Relaxed point defects in LiCuO (I4/mmm)

Each is one defect in a periodic cell, named by the atoms that it adds and removes. Nearby atoms may have rearranged, and its site needn't be the most stable one. Unless it was free, the lattice is the bulk crystal's, which may come from another functional.

One Cu vacancy (Cu31Li32O32), relaxed in PBEsol:
95
Lattice="8.3532 0 -7.6724 0 -8.3532 -7.6724 -8.3532 0 -7.6724" pbc="T T T"
Cu -1.338 -7.02 -19.171
O -0.001 -5.772 -19.178
Cu 1.334 -7.019 -19.144
Li 2.927 -8.352 -17.258
Li 5.446 -8.344 -17.261
O -4.183 -6.752 -17.267
O 4.175 -6.766 -17.266
Cu -2.832 -5.516 -17.252
Cu 2.84 -5.514 -17.273
Li 0.002 -5.426 -17.258
O -1.586 -4.173 -17.258
O 1.587 -4.179 -17.266
Li 0.01 -2.907 -17.261
Li -5.51 -8.334 -17.205
O 5.775 -8.351 -15.345
Li -4.346 -7.139 -15.345
Li 4.197 -7.093 -15.345
Cu -1.349 -7.014 -15.345
Cu 1.332 -7.021 -15.345
O -0.002 -5.769 -15.345
Li -1.243 -4.164 -15.345
Li 1.26 -4.157 -15.345
O 0.002 -2.578 -15.345
Li -5.51 -8.334 -13.484
Li 2.927 -8.352 -13.431
Li 5.446 -8.344 -13.429
O -4.183 -6.752 -13.423
O 4.175 -6.766 -13.423
Cu -2.832 -5.516 -13.438
Cu 2.84 -5.514 -13.416
Cu 5.512 -5.513 -13.407
Li 0.002 -5.426 -13.431
O -1.586 -4.173 -13.432
O 1.587 -4.179 -13.423
Li 0.01 -2.907 -13.429
Cu -2.837 -2.837 -13.433
Cu 2.84 -2.842 -13.407
Cu -5.453 -5.453 -13.341
Li -4.182 -7.11 -11.515
Li 4.171 -7.11 -11.503
Cu -1.338 -7.02 -11.519
Cu 1.334 -7.019 -11.546
O -0.001 -5.772 -11.512
Li -7.11 -4.182 -11.515
Li -1.247 -4.188 -11.511
Li 1.244 -4.182 -11.503
Li 7.106 -4.188 -11.506
O -0.001 -2.588 -11.504
Cu -1.34 -1.34 -11.496
Cu 1.333 -1.338 -11.499
Li -4.188 -1.247 -11.511
Li 4.166 -1.247 -11.506
O -2.588 -0.001 -11.504
O 2.581 -0.001 -11.505
Cu 2.9 -5.453 -9.677
Cu -2.842 -5.513 -9.61
O -1.602 -4.172 -9.621
O 1.601 -4.183 -9.595
Li 0 -2.966 -9.576
Cu -5.513 -2.842 -9.61
Cu -2.84 -2.84 -9.624
Cu 2.837 -2.832 -9.58
Cu 5.516 -2.837 -9.584
O -4.172 -1.602 -9.621
O 4.18 -1.586 -9.586
Li -2.966 0 -9.576
Li 0.02 -5.51 -9.533
Cu -1.324 -7.002 -7.672
O -0.089 -5.722 -7.672
Li 1.214 -4.346 -7.672
Li -1.268 -4.216 -7.672
O -0.004 -2.586 -7.672
Cu -7.002 -1.324 -7.672
Li -4.216 -1.268 -7.672
Cu -1.341 -1.341 -7.672
Cu 1.339 -1.349 -7.672
Cu 7.019 -1.334 -7.672
Li 4.19 -1.243 -7.672
O -5.722 -0.089 -7.672
O -2.586 -0.004 -7.672
O 2.584 -0.002 -7.672
Li 0.02 -5.51 -5.812
O 1.601 -4.183 -5.75
Li 0 -2.966 -5.769
Cu 2.837 -2.832 -5.765
O 4.18 -1.586 -5.759
Li -2.966 0 -5.769
O -1.602 -4.172 -5.724
Cu -2.84 -2.84 -5.72
O -4.172 -1.602 -5.724
O -0.001 -2.588 -3.841
Cu -1.34 -1.34 -3.849
Cu 1.333 -1.338 -3.846
O -2.588 -0.001 -3.841
O 2.581 -0.001 -3.839
